Relaxed structures from a DFT study of these cases:
- (dimethylamino)trimethylsilane adsorbed on amorphous SiO2 with 4.1 F per nm²
- the reaction SiMe3(NMe2) → SiMe3* + NMe2* (opening one of the surface's Si-O bonds; SiMe3(NMe2) = (dimethylamino)trimethylsilane) on amorphous SiO2 with 4.1 F per nm²
- the reaction F* + SiMe3(NMe2) → NMe2* + SiMe3F (SiMe3(NMe2) = (dimethylamino)trimethylsilane) on amorphous SiO2 with 4.1 F per nm²

They can include metastable forms and reference structures, such as a clean host or a free molecule. Learned potentials proposed many of the starting structures, and made any amorphous part.

A slab (C5F6H21NO54Si30), relaxed in r2SCAN+rVV10 with the first 34 atoms held:
117
Lattice="12.0481 0 0 -0.1842 12.0409 0 0 0 30" pbc="T T F"
H 6.495 8.504 6
H 1.397 2.37 6.221
H 5.891 4.253 6.189
H 11.44 11.547 6.236
O 0.269 11.59 6.618
O 0.771 2.226 6.933
O 8.161 3.645 7.092
H 10.634 4.226 7.212
Si 6.606 3.958 7.436
Si 6.571 8.685 7.449
Si 0.771 0.764 7.654
O 7.192 10.182 7.744
H 2.94 4.14 7.884
Si 9.444 3.98 8.027
O 5.941 2.668 8.148
O 7.549 7.546 8.092
O 5.076 8.57 8.086
O 2.237 0.405 8.21
O 6.488 5.182 8.481
O 9.145 0.083 8.704
O 11.695 0.874 8.784
O 9.067 5.368 8.81
O 3.884 10.753 8.875
O 9.703 2.679 8.951
Si 7.654 6.183 8.968
Si 7.948 10.878 9
Si 3.326 0.06 9.346
Si 10.2 1.178 9.301
Si 4.285 9.267 9.312
O 8.806 9.659 9.647
O 2.968 8.441 9.835
O 6.863 11.426 10.101
O 5.329 9.28 10.562
O 2.308 11.819 10.685
Si 3.014 4.298 9.328
O 3.022 5.893 9.464
O 4.472 1.162 9.66
Si 5.359 2.515 9.661
O 4.381 3.745 9.991
O 1.8 3.59 10.137
O 7.307 6.458 10.519
Si 2.848 7.022 10.575
O 6.543 2.627 10.775
O 10.352 1.102 10.903
Si 9.182 9.482 11.223
O 1.407 6.777 11.281
O 10.662 10.022 11.501
O 11.746 3.281 11.56
O 4.126 7.041 11.588
Si 1.316 3.315 11.662
O 9.004 7.965 11.738
Si 7.104 11.501 11.708
O 9.055 3.189 11.752
Si 10.466 2.371 11.915
Si 4.97 8.402 11.923
O 7.961 0.876 12.049
Si 7.62 2.452 11.968
Si 7.66 7.085 11.956
Si 2.001 0.29 12.133
O 8.145 10.352 12.099
O 1.974 1.921 12.2
O 0.316 11.817 12.354
O 6.404 7.956 12.523
O 1.74 4.572 12.62
O 5.851 11.371 12.732
Si 1.21 6.109 12.757
Si 11.405 10.615 12.807
O 4.005 9.269 12.883
O 7.974 5.929 13.034
O 2.746 11.62 13.257
O 10.719 1.839 13.409
O 11.747 6.071 13.373
O 0.213 9.364 13.364
O 7.101 2.826 13.46
H 4.399 5.251 13.654
O 1.941 7.224 13.696
O 10.347 11.265 13.868
Si 3.358 10.289 13.965
H 3.976 3.593 14.092
Si 1.142 8.486 14.361
Si 5.893 11.403 14.375
Si 10.25 0.715 14.459
C 4.341 4.543 14.491
Si 8.55 5.703 14.51
F 9.187 4.262 14.586
O 8.723 1.062 14.836
Si 7.368 1.941 14.804
O 6.172 0.866 14.924
H 2.311 2.135 14.934
H 5.364 4.39 14.862
Si 11.31 6.489 14.893
O 9.718 6.749 14.89
O 2.27 9.511 14.886
F 7.118 10.549 14.866
O 4.542 10.763 14.945
H 0.903 3.17 15.221
H 4.067 7.026 15.235
O 0.094 7.79 15.399
N 3.449 5.044 15.525
F 7.402 5.816 15.563
C 1.743 2.665 15.702
F 11.097 0.842 15.774
F 11.612 5.294 15.868
F 7.305 2.898 16.039
C 3.941 6.308 16.053
H 1.333 1.912 16.378
Si 2.838 3.849 16.646
H 4.916 6.216 16.556
H 4.701 2.191 16.686
H 3.229 6.732 16.762
C 4.219 2.842 17.417
H 1.215 5.47 17.64
H 4.993 3.476 17.859
C 1.921 4.729 18.013
H 3.825 2.201 18.211
H 1.354 4 18.598
H 2.613 5.226 18.696

A slab (C5F6H21NO54Si30), relaxed in r2SCAN+rVV10 with the first 34 atoms held:
117
Lattice="12.0481 0 0 -0.1842 12.0409 0 0 0 30" pbc="T T F"
H 6.495 8.504 6
H 1.397 2.37 6.221
H 5.891 4.253 6.189
H 11.44 11.547 6.236
O 0.269 11.59 6.618
O 0.771 2.226 6.933
O 8.161 3.645 7.092
H 10.634 4.226 7.212
Si 6.606 3.958 7.436
Si 6.571 8.685 7.449
Si 0.771 0.764 7.654
O 7.192 10.182 7.744
H 2.94 4.14 7.884
Si 9.444 3.98 8.027
O 5.941 2.668 8.148
O 7.549 7.546 8.092
O 5.076 8.57 8.086
O 2.237 0.405 8.21
O 6.488 5.182 8.481
O 9.145 0.083 8.704
O 11.695 0.874 8.784
O 9.067 5.368 8.81
O 3.884 10.753 8.875
O 9.703 2.679 8.951
Si 7.654 6.183 8.968
Si 7.948 10.878 9
Si 3.326 0.06 9.346
Si 10.2 1.178 9.301
Si 4.285 9.267 9.312
O 8.806 9.659 9.647
O 2.968 8.441 9.835
O 6.863 11.426 10.101
O 5.329 9.28 10.562
O 2.308 11.819 10.685
Si 3.015 4.297 9.328
O 3.012 5.891 9.472
O 4.471 1.163 9.66
Si 5.36 2.515 9.662
O 4.383 3.747 9.99
O 1.802 3.583 10.134
O 7.305 6.457 10.518
Si 2.84 7.025 10.578
O 6.539 2.62 10.784
O 10.354 1.099 10.902
Si 9.18 9.48 11.223
O 1.391 6.796 11.274
O 10.659 10.023 11.502
O 11.741 3.282 11.551
O 4.116 7.041 11.594
O 9.055 3.189 11.741
Si 1.31 3.316 11.656
O 9.002 7.964 11.737
Si 7.104 11.5 11.709
Si 10.463 2.371 11.91
Si 4.967 8.4 11.923
O 7.969 0.871 12.048
Si 7.625 2.446 11.97
Si 7.659 7.083 11.956
Si 2 0.293 12.132
O 8.142 10.348 12.1
O 1.966 1.925 12.203
O 0.317 11.814 12.353
O 6.401 7.951 12.523
O 1.719 4.587 12.606
Si 1.184 6.122 12.745
O 5.85 11.374 12.733
Si 11.406 10.612 12.808
O 4.005 9.273 12.881
O 7.977 5.925 13.03
O 2.746 11.625 13.258
O 10.715 1.842 13.405
O 11.728 6.081 13.376
O 0.215 9.358 13.358
O 7.131 2.813 13.47
O 1.933 7.214 13.697
H 3.934 4.774 13.767
O 10.356 11.265 13.873
H 4.425 3.096 13.983
Si 3.356 10.291 13.962
Si 1.139 8.481 14.362
Si 5.895 11.398 14.375
Si 10.267 0.718 14.463
C 4.33 4.06 14.491
Si 8.542 5.705 14.511
F 9.183 4.266 14.596
Si 7.385 1.931 14.816
H 5.333 4.389 14.769
O 6.189 0.856 14.935
O 8.743 1.056 14.86
H 1.087 3.286 14.881
Si 11.299 6.492 14.903
O 9.705 6.754 14.899
O 2.266 9.512 14.881
F 7.114 10.531 14.859
O 4.539 10.766 14.944
H 2.048 1.857 15.288
O 0.086 7.795 15.4
F 7.375 5.813 15.547
H 4.249 6.545 15.453
C 1.731 2.844 15.642
F 11.142 0.857 15.758
F 11.587 5.293 15.875
F 7.31 2.891 16.05
Si 3.244 3.883 16.001
C 3.725 6.562 16.409
H 1.121 2.681 16.532
N 2.749 5.485 16.485
H 3.221 7.531 16.499
H 4.537 2.024 17.028
H 4.478 6.518 17.213
C 4.219 3.02 17.349
H 5.119 3.58 17.614
C 1.969 5.584 17.71
H 1.401 6.521 17.725
H 1.253 4.765 17.776
H 3.62 2.896 18.255
H 2.6 5.565 18.613

A slab (C5F6H21NO54Si30), relaxed in r2SCAN+rVV10 with the first 34 atoms held:
117
Lattice="12.0481 0 0 -0.1842 12.0409 0 0 0 30" pbc="T T F"
H 6.495 8.504 6
H 1.397 2.37 6.221
H 5.891 4.253 6.189
H 11.44 11.547 6.236
O 0.269 11.59 6.618
O 0.771 2.226 6.933
O 8.161 3.645 7.092
H 10.634 4.226 7.212
Si 6.606 3.958 7.436
Si 6.571 8.685 7.449
Si 0.771 0.764 7.654
O 7.192 10.182 7.744
H 2.94 4.14 7.884
Si 9.444 3.98 8.027
O 5.941 2.668 8.148
O 7.549 7.546 8.092
O 5.076 8.57 8.086
O 2.237 0.405 8.21
O 6.488 5.182 8.481
O 9.145 0.083 8.704
O 11.695 0.874 8.784
O 9.067 5.368 8.81
O 3.884 10.753 8.875
O 9.703 2.679 8.951
Si 7.654 6.183 8.968
Si 7.948 10.878 9
Si 3.326 0.06 9.346
Si 10.2 1.178 9.301
Si 4.285 9.267 9.312
O 8.806 9.659 9.647
O 2.968 8.441 9.835
O 6.863 11.426 10.101
O 5.329 9.28 10.562
O 2.308 11.819 10.685
Si 3.014 4.297 9.328
O 3.02 5.892 9.466
O 4.472 1.162 9.66
Si 5.359 2.515 9.661
O 4.381 3.745 9.991
O 1.801 3.585 10.133
O 7.306 6.457 10.519
Si 2.846 7.022 10.576
O 6.542 2.626 10.777
O 10.353 1.102 10.903
Si 9.182 9.481 11.223
O 1.404 6.78 11.281
O 10.661 10.023 11.501
O 11.746 3.283 11.558
O 4.123 7.042 11.591
O 9.056 3.19 11.75
Si 1.316 3.315 11.659
O 9.003 7.965 11.738
Si 7.104 11.501 11.709
Si 10.467 2.372 11.913
Si 4.969 8.403 11.923
O 7.964 0.876 12.047
Si 7.622 2.451 11.967
Si 7.66 7.085 11.956
Si 2.001 0.291 12.133
O 8.144 10.351 12.099
O 1.973 1.922 12.201
O 0.316 11.818 12.353
O 6.403 7.955 12.523
O 1.743 4.574 12.612
O 5.851 11.374 12.733
Si 1.213 6.109 12.757
Si 11.404 10.616 12.807
O 4.006 9.272 12.883
O 7.975 5.929 13.033
O 2.746 11.622 13.257
O 10.719 1.841 13.408
O 11.752 6.065 13.38
O 0.211 9.366 13.364
O 7.107 2.824 13.461
H 4.439 5.173 13.592
O 1.94 7.228 13.693
O 10.349 11.267 13.868
Si 3.358 10.292 13.965
H 3.989 3.539 14.093
Si 1.142 8.488 14.36
Si 5.893 11.406 14.376
Si 10.254 0.717 14.459
C 4.365 4.5 14.456
Si 8.553 5.703 14.508
F 9.195 4.264 14.582
O 8.727 1.063 14.839
Si 7.372 1.941 14.806
H 5.383 4.347 14.841
O 6.175 0.867 14.929
Si 11.311 6.491 14.896
O 9.719 6.753 14.886
O 2.27 9.514 14.886
F 7.117 10.548 14.865
O 4.542 10.766 14.945
H 2.268 2.161 14.965
H 4.155 7.003 15.106
H 0.878 3.218 15.257
O 0.097 7.791 15.399
N 3.474 5.054 15.464
F 7.407 5.812 15.563
C 1.722 2.716 15.733
F 11.106 0.847 15.77
F 11.606 5.301 15.88
F 7.311 2.9 16.04
C 3.985 6.327 15.952
H 1.317 1.982 16.433
H 4.941 6.233 16.49
Si 2.85 3.906 16.627
H 3.263 6.802 16.617
H 4.666 2.197 16.702
C 4.222 2.898 17.411
H 1.307 5.628 17.579
H 5.026 3.531 17.796
C 1.969 4.856 17.971
H 3.836 2.31 18.249
H 1.358 4.174 18.568
H 2.684 5.33 18.648

A slab (C5F6H21NO54Si30), relaxed in r2SCAN+rVV10 with the first 34 atoms held:
117
Lattice="12.0481 0 0 -0.1842 12.0409 0 0 0 30" pbc="T T F"
H 6.495 8.504 6
H 1.397 2.37 6.221
H 5.891 4.253 6.189
H 11.44 11.547 6.236
O 0.269 11.59 6.618
O 0.771 2.226 6.933
O 8.161 3.645 7.092
H 10.634 4.226 7.212
Si 6.606 3.958 7.436
Si 6.571 8.685 7.449
Si 0.771 0.764 7.654
O 7.192 10.182 7.744
H 2.94 4.14 7.884
Si 9.444 3.98 8.027
O 5.941 2.668 8.148
O 7.549 7.546 8.092
O 5.076 8.57 8.086
O 2.237 0.405 8.21
O 6.488 5.182 8.481
O 9.145 0.083 8.704
O 11.695 0.874 8.784
O 9.067 5.368 8.81
O 3.884 10.753 8.875
O 9.703 2.679 8.951
Si 7.654 6.183 8.968
Si 7.948 10.878 9
Si 3.326 0.06 9.346
Si 10.2 1.178 9.301
Si 4.285 9.267 9.312
O 8.806 9.659 9.647
O 2.968 8.441 9.835
O 6.863 11.426 10.101
O 5.329 9.28 10.562
O 2.308 11.819 10.685
Si 3.007 4.304 9.332
O 3.001 5.898 9.475
O 4.469 1.165 9.66
Si 5.353 2.519 9.659
O 4.379 3.752 9.985
O 1.802 3.596 10.154
O 7.305 6.459 10.514
Si 2.83 7.027 10.589
O 6.53 2.621 10.785
O 10.343 1.096 10.902
Si 9.189 9.483 11.221
O 1.387 6.8 11.292
O 11.725 3.285 11.537
O 10.666 10.028 11.502
O 4.123 7.038 11.587
Si 1.294 3.333 11.673
O 9.012 7.968 11.729
Si 7.106 11.496 11.708
O 9.04 3.182 11.753
Si 10.456 2.372 11.904
Si 7.678 7.078 11.948
Si 4.978 8.389 11.918
Si 7.608 2.444 11.973
Si 2.003 0.299 12.132
O 7.96 0.871 12.056
O 8.151 10.351 12.101
O 1.95 1.932 12.213
O 0.323 11.814 12.358
O 6.413 7.934 12.521
O 1.672 4.594 12.643
O 5.859 11.367 12.739
Si 1.139 6.143 12.773
Si 11.425 10.599 12.807
O 4.027 9.273 12.878
O 8.034 5.905 12.991
O 0.241 9.351 13.347
O 2.757 11.628 13.251
O 10.727 1.83 13.393
O 11.72 6.236 13.434
O 7.092 2.805 13.474
O 1.996 7.195 13.703
Si 3.366 10.29 13.95
O 10.379 11.25 13.888
Si 1.169 8.459 14.335
Si 10.278 0.71 14.447
Si 5.901 11.387 14.378
F 9.216 4.144 14.503
Si 8.61 5.604 14.451
O 8.752 1.049 14.847
Si 7.389 1.918 14.809
O 2.284 9.506 14.869
F 7.116 10.516 14.872
O 4.543 10.763 14.946
O 6.202 0.838 14.954
O 9.765 6.588 14.953
Si 11.388 6.407 15.13
O 0.176 7.798 15.427
F -0.007 4.97 15.458
F 7.411 5.67 15.465
F 11.144 0.877 15.752
F 7.332 2.865 16.058
H 2.281 6.222 16.44
H 9.803 8.077 16.996
H 10.174 4.47 17.094
H 9.025 5.82 17.24
N 11.062 6.398 17.235
H 0.634 3.568 17.303
C 2.067 6.618 17.433
H 2.047 7.707 17.373
C 9.984 5.429 17.573
H 11.416 8.459 17.614
C 10.598 7.744 17.665
H 2.901 6.339 18.084
Si 0.52 5.905 18.176
C 0.628 4.05 18.279
H 9.92 5.276 18.655
H 10.21 7.708 18.685
H 1.567 3.799 18.781
H 11.87 3.616 18.873
C 0.319 6.577 19.911
H 0.379 7.665 19.952
H 11.429 6.272 20.381
H 1.13 6.18 20.527

A slab (C5F6H21NO54Si30), relaxed in r2SCAN+rVV10 with the first 34 atoms held:
117
Lattice="12.0481 0 0 -0.1842 12.0409 0 0 0 30" pbc="T T F"
H 6.495 8.504 6
H 1.397 2.37 6.221
H 5.891 4.253 6.189
H 11.44 11.547 6.236
O 0.269 11.59 6.618
O 0.771 2.226 6.933
O 8.161 3.645 7.092
H 10.634 4.226 7.212
Si 6.606 3.958 7.436
Si 6.571 8.685 7.449
Si 0.771 0.764 7.654
O 7.192 10.182 7.744
H 2.94 4.14 7.884
Si 9.444 3.98 8.027
O 5.941 2.668 8.148
O 7.549 7.546 8.092
O 5.076 8.57 8.086
O 2.237 0.405 8.21
O 6.488 5.182 8.481
O 9.145 0.083 8.704
O 11.695 0.874 8.784
O 9.067 5.368 8.81
O 3.884 10.753 8.875
O 9.703 2.679 8.951
Si 7.654 6.183 8.968
Si 7.948 10.878 9
Si 3.326 0.06 9.346
Si 10.2 1.178 9.301
Si 4.285 9.267 9.312
O 8.806 9.659 9.647
O 2.968 8.441 9.835
O 6.863 11.426 10.101
O 5.329 9.28 10.562
O 2.308 11.819 10.685
Si 2.984 4.298 9.337
O 2.944 5.889 9.509
O 4.467 1.167 9.656
Si 5.346 2.522 9.658
O 4.363 3.752 9.982
O 1.778 3.58 10.151
O 7.248 6.484 10.493
Si 2.834 7.039 10.607
O 6.514 2.624 10.791
O 10.339 1.091 10.902
Si 9.21 9.451 11.228
O 1.416 6.881 11.369
O 11.675 3.309 11.532
O 4.135 7.033 11.591
O 10.704 9.905 11.579
Si 1.243 3.332 11.664
O 8.964 7.934 11.735
Si 7.123 11.475 11.704
O 9.015 3.169 11.783
Si 10.433 2.36 11.913
Si 7.606 7.08 11.937
Si 4.953 8.41 11.917
Si 7.581 2.43 11.988
Si 1.985 0.284 12.132
O 7.944 0.861 12.058
O 8.191 10.355 12.092
O 1.848 1.914 12.205
O 0.378 11.657 12.429
O 6.383 7.979 12.54
O 1.635 4.6 12.631
O 5.879 11.303 12.73
Si 1.117 6.153 12.79
O 3.944 9.274 12.83
O 7.833 5.844 12.949
Si 11.459 10.456 12.916
O 2.853 11.736 13.22
O 11.599 6.134 13.251
O 10.736 1.8 13.388
O 7.049 2.765 13.489
O 0.183 9.217 13.566
O 1.847 7.087 13.906
Si 3.332 10.338 13.888
O 10.378 11.212 13.909
Si 10.284 0.674 14.445
Si 8.358 5.608 14.438
Si 5.916 11.322 14.366
F 9.033 4.188 14.555
Si 1.159 8.376 14.711
O 8.756 1.031 14.836
Si 7.376 1.87 14.817
Si 11.09 6.461 14.767
O 9.491 6.684 14.812
O 2.204 9.659 14.794
F 7.119 10.443 14.874
O 4.546 10.698 14.901
O 6.209 0.768 14.954
O 11.843 7.712 15.423
F 7.173 5.696 15.457
H 3.762 6.949 15.505
F 11.394 5.172 15.639
F 11.15 0.856 15.749
H 4.039 8.639 15.98
F 7.283 2.804 16.072
H 1.748 5.789 16.178
C 3.599 7.697 16.283
N 2.132 7.839 16.518
H 0.042 10.378 16.594
H 3.078 11.063 16.933
C 1.676 6.506 16.995
H 4.094 7.358 17.197
H 0.647 6.545 17.336
C 0.124 9.844 17.543
H 11.372 9.105 17.583
H 2.312 6.162 17.812
Si 1.807 9.107 17.82
C 3.104 10.438 17.822
H 4.118 10.051 17.933
H -0.054 10.582 18.331
H 2.903 11.077 18.687
C 1.873 8.251 19.479
H 1.074 7.523 19.624
H 2.827 7.746 19.649
H 1.771 9.012 20.257

A slab (C5F6H21NO54Si30), relaxed in r2SCAN+rVV10 with the first 34 atoms held:
117
Lattice="12.0481 0 0 -0.1842 12.0409 0 0 0 30" pbc="T T F"
H 6.495 8.504 6
H 1.397 2.37 6.221
H 5.891 4.253 6.189
H 11.44 11.547 6.236
O 0.269 11.59 6.618
O 0.771 2.226 6.933
O 8.161 3.645 7.092
H 10.634 4.226 7.212
Si 6.606 3.958 7.436
Si 6.571 8.685 7.449
Si 0.771 0.764 7.654
O 7.192 10.182 7.744
H 2.94 4.14 7.884
Si 9.444 3.98 8.027
O 5.941 2.668 8.148
O 7.549 7.546 8.092
O 5.076 8.57 8.086
O 2.237 0.405 8.21
O 6.488 5.182 8.481
O 9.145 0.083 8.704
O 11.695 0.874 8.784
O 9.067 5.368 8.81
O 3.884 10.753 8.875
O 9.703 2.679 8.951
Si 7.654 6.183 8.968
Si 7.948 10.878 9
Si 3.326 0.06 9.346
Si 10.2 1.178 9.301
Si 4.285 9.267 9.312
O 8.806 9.659 9.647
O 2.968 8.441 9.835
O 6.863 11.426 10.101
O 5.329 9.28 10.562
O 2.308 11.819 10.685
Si 3.014 4.296 9.329
O 3.007 5.89 9.475
O 4.471 1.164 9.661
Si 5.36 2.515 9.663
O 4.383 3.748 9.99
O 1.803 3.579 10.133
O 7.304 6.457 10.518
Si 2.838 7.026 10.579
O 6.539 2.62 10.784
O 10.355 1.099 10.902
Si 9.18 9.479 11.223
O 1.389 6.798 11.278
O 10.659 10.022 11.502
O 11.742 3.282 11.555
O 4.115 7.041 11.595
O 9.056 3.188 11.743
Si 1.311 3.315 11.657
O 9.002 7.963 11.737
Si 7.104 11.499 11.709
Si 10.465 2.37 11.911
Si 4.966 8.4 11.922
O 7.97 0.87 12.046
Si 7.625 2.445 11.97
Si 7.659 7.082 11.955
Si 2 0.292 12.133
O 8.141 10.346 12.1
O 1.966 1.924 12.207
O 0.317 11.814 12.353
O 6.4 7.95 12.523
O 1.721 4.587 12.605
Si 1.184 6.121 12.748
O 5.852 11.375 12.734
Si 11.408 10.61 12.806
O 4.006 9.273 12.882
O 7.977 5.926 13.03
O 2.745 11.624 13.258
O 10.717 1.839 13.405
O 11.731 6.076 13.382
O 0.217 9.356 13.354
O 7.132 2.811 13.47
O 1.934 7.212 13.701
H 3.941 4.73 13.76
O 10.358 11.261 13.873
H 4.382 3.038 13.973
Si 3.356 10.291 13.962
Si 1.139 8.481 14.362
Si 5.895 11.397 14.377
Si 10.267 0.713 14.462
C 4.318 4.005 14.482
Si 8.543 5.704 14.511
F 9.186 4.266 14.595
Si 7.386 1.927 14.816
H 5.331 4.304 14.756
O 6.189 0.854 14.938
O 8.742 1.05 14.858
H 1.06 3.278 14.891
Si 11.299 6.493 14.907
O 9.704 6.755 14.9
O 2.267 9.512 14.882
F 7.111 10.528 14.862
O 4.538 10.766 14.945
H 2.01 1.843 15.304
H 4.275 6.491 15.409
O 0.085 7.798 15.401
F 7.375 5.808 15.546
C 1.704 2.836 15.652
F 11.139 0.852 15.759
F 11.586 5.3 15.886
F 7.314 2.887 16.049
Si 3.231 3.859 15.997
C 3.76 6.53 16.369
H 1.095 2.683 16.545
N 2.764 5.474 16.465
H 3.277 7.511 16.452
H 4.486 1.99 17.052
H 4.519 6.479 17.168
C 4.196 3.001 17.355
H 5.112 3.545 17.6
C 1.999 5.597 17.698
H 1.449 6.546 17.713
H 1.268 4.793 17.779
H 3.603 2.912 18.268
H 2.641 5.573 18.594

A slab (C5F6H21NO54Si30), relaxed in r2SCAN+rVV10 with the first 34 atoms held:
117
Lattice="12.0481 0 0 -0.1842 12.0409 0 0 0 30" pbc="T T F"
H 6.495 8.504 6
H 1.397 2.37 6.221
H 5.891 4.253 6.189
H 11.44 11.547 6.236
O 0.269 11.59 6.618
O 0.771 2.226 6.933
O 8.161 3.645 7.092
H 10.634 4.226 7.212
Si 6.606 3.958 7.436
Si 6.571 8.685 7.449
Si 0.771 0.764 7.654
O 7.192 10.182 7.744
H 2.94 4.14 7.884
Si 9.444 3.98 8.027
O 5.941 2.668 8.148
O 7.549 7.546 8.092
O 5.076 8.57 8.086
O 2.237 0.405 8.21
O 6.488 5.182 8.481
O 9.145 0.083 8.704
O 11.695 0.874 8.784
O 9.067 5.368 8.81
O 3.884 10.753 8.875
O 9.703 2.679 8.951
Si 7.654 6.183 8.968
Si 7.948 10.878 9.001
Si 3.326 0.06 9.347
Si 10.2 1.178 9.301
Si 4.285 9.267 9.312
O 8.806 9.659 9.647
O 2.968 8.441 9.835
O 6.863 11.426 10.101
O 5.329 9.28 10.562
O 2.308 11.819 10.685
Si 2.985 4.294 9.341
O 2.909 5.883 9.527
O 4.466 1.172 9.663
Si 5.353 2.527 9.663
O 4.376 3.765 9.978
O 1.799 3.548 10.162
O 7.341 6.417 10.541
Si 2.838 7.04 10.623
O 6.529 2.642 10.792
O 10.356 1.078 10.897
Si 9.218 9.483 11.209
O 1.444 6.887 11.434
O 10.712 9.992 11.478
O 11.733 3.268 11.594
O 4.161 7.022 11.575
Si 1.302 3.305 11.689
O 9.032 7.968 11.711
Si 7.118 11.489 11.707
O 9.063 3.16 11.756
Si 10.465 2.334 11.923
Si 4.988 8.393 11.906
Si 7.615 2.456 11.98
Si 7.688 7.1 11.957
O 7.938 0.878 12.06
O 8.194 10.368 12.086
Si 2.025 0.259 12.154
O 1.916 1.888 12.224
O 6.43 7.986 12.489
O 0.407 11.652 12.479
O 1.722 4.58 12.643
O 5.878 11.32 12.736
Si 1.115 6.106 12.826
O 4.007 9.243 12.851
Si 11.399 10.501 12.851
O 11.582 5.932 13.172
O 7.999 6.071 13.168
O 2.876 11.669 13.228
O 10.759 1.692 13.367
O 7.136 2.847 13.484
O 0.014 9.19 13.513
O 10.289 11.167 13.849
Si 3.391 10.288 13.918
O 1.693 7.096 13.984
F 10.147 4.041 14.227
Si 10.229 0.616 14.428
Si 5.914 11.384 14.376
Si 10.956 5.371 14.562
Si 1.032 8.49 14.572
H 0.768 2.244 14.664
Si 8.242 6.439 14.726
O 8.729 1.038 14.822
Si 7.375 1.922 14.803
O 2.256 9.547 14.767
O 6.164 0.861 14.9
F 7.165 10.588 14.896
O 4.577 10.705 14.933
F 7.772 7.904 15.036
H 2.335 2.958 15.054
O 9.8 6.359 15.112
C 1.42 2.543 15.484
H 10.474 9.251 15.537
O 0.043 5.035 15.626
F 7.389 5.478 15.619
F 11.085 0.705 15.749
H 1.687 1.64 16.038
N 0.193 8.201 16
F 7.357 2.834 16.072
C 11.056 8.943 16.403
Si 0.613 3.794 16.596
H 1.791 7.094 16.794
H 10.363 2.9 16.926
H 10.419 8.301 17.019
H 11.311 9.836 16.99
C 0.922 7.658 17.132
H 2.725 4.944 17.2
C 11.205 3.166 17.566
C 1.918 4.451 17.746
H 0.28 6.975 17.697
H 1.265 8.45 17.811
H 11.466 2.279 18.146
H 2.361 3.605 18.278
H 10.864 3.935 18.264
H 1.532 5.145 18.493

A slab (C2F5H12NO54Si29), relaxed in r2SCAN+rVV10 with the first 34 atoms held:
103
Lattice="12.0481 0 0 -0.1842 12.0409 0 0 0 30" pbc="T T F"
H 6.495 8.504 6
H 1.397 2.37 6.221
H 5.891 4.253 6.189
H 11.44 11.547 6.235
O 0.269 11.591 6.618
O 0.771 2.226 6.933
O 8.161 3.645 7.092
H 10.633 4.226 7.212
Si 6.606 3.958 7.436
Si 6.571 8.685 7.449
Si 0.771 0.764 7.654
O 7.192 10.182 7.744
H 2.94 4.14 7.884
Si 9.444 3.98 8.027
O 5.941 2.668 8.148
O 7.549 7.546 8.092
O 5.076 8.57 8.086
O 2.237 0.405 8.21
O 6.488 5.182 8.481
O 9.145 0.083 8.704
O 11.695 0.874 8.784
O 9.067 5.368 8.81
O 3.884 10.753 8.875
O 9.703 2.679 8.951
Si 7.654 6.183 8.968
Si 7.948 10.878 9.001
Si 3.326 0.06 9.346
Si 10.2 1.178 9.301
Si 4.285 9.267 9.312
O 8.806 9.659 9.647
O 2.968 8.441 9.835
O 6.863 11.426 10.101
O 5.329 9.28 10.562
O 2.308 11.819 10.685
Si 3.013 4.297 9.33
O 3.011 5.892 9.466
O 4.47 1.164 9.66
Si 5.359 2.516 9.661
O 4.383 3.748 9.988
O 1.806 3.588 10.149
O 7.301 6.466 10.512
Si 2.849 7.023 10.576
O 6.536 2.623 10.783
O 10.344 1.099 10.903
Si 9.181 9.479 11.223
O 1.405 6.792 11.283
O 11.738 3.278 11.549
O 10.659 10.025 11.501
O 4.13 7.033 11.585
Si 1.307 3.311 11.668
O 9.009 7.964 11.734
Si 7.101 11.496 11.709
O 9.045 3.183 11.755
Si 10.457 2.371 11.911
Si 4.979 8.392 11.92
Si 7.611 2.449 11.978
Si 7.674 7.07 11.956
Si 1.998 0.285 12.134
O 7.95 0.872 12.063
O 8.145 10.35 12.1
O 1.964 1.919 12.215
O 0.311 11.818 12.348
O 6.411 7.943 12.521
O 1.712 4.575 12.634
Si 1.17 6.112 12.743
O 5.845 11.354 12.73
Si 11.406 10.612 12.805
O 4.006 9.251 12.882
O 8.006 5.895 12.995
O 11.7 6.101 13.335
O 0.23 9.362 13.344
O 2.735 11.6 13.257
O 10.721 1.837 13.402
O 7.088 2.817 13.473
O 1.919 7.177 13.729
O 10.358 11.263 13.878
Si 3.351 10.269 13.961
H 5.701 5.512 14.096
Si 1.123 8.47 14.361
Si 5.89 11.383 14.371
Si 10.264 0.719 14.46
Si 8.46 5.707 14.538
F 9.163 4.27 14.59
Si 7.372 1.927 14.812
O 6.186 0.84 14.928
O 8.74 1.069 14.855
Si 11.273 6.477 14.876
O 9.687 6.707 14.944
O 2.269 9.48 14.884
F 7.11 10.52 14.862
O 4.535 10.747 14.941
C 5.777 5.698 15.167
H 5.16 6.571 15.408
O 0.048 7.795 15.378
N 7.158 5.936 15.556
H 5.365 4.831 15.695
F 11.138 0.864 15.757
F 11.687 5.284 15.815
F 7.27 2.869 16.06
C 7.328 6.125 16.989
H 8.374 6.318 17.229
H 6.741 6.986 17.326
H 7.001 5.241 17.546

A molecule (C3FH9Si), relaxed in r2SCAN+rVV10:
14
C3FH9Si
F 1.355 0.117 -1.521
Si 0.286 0.025 -0.32
C -0.135 1.765 0.173
H -0.546 2.323 -0.67
H -0.88 1.777 0.972
H 0.747 2.298 0.532
C -1.198 -0.88 -0.977
H -1.955 -1.01 -0.201
H -0.921 -1.872 -1.341
H -1.658 -0.337 -1.804
C 1.097 -0.905 1.068
H 1.343 -1.926 0.771
H 0.442 -0.959 1.94
H 2.023 -0.416 1.379
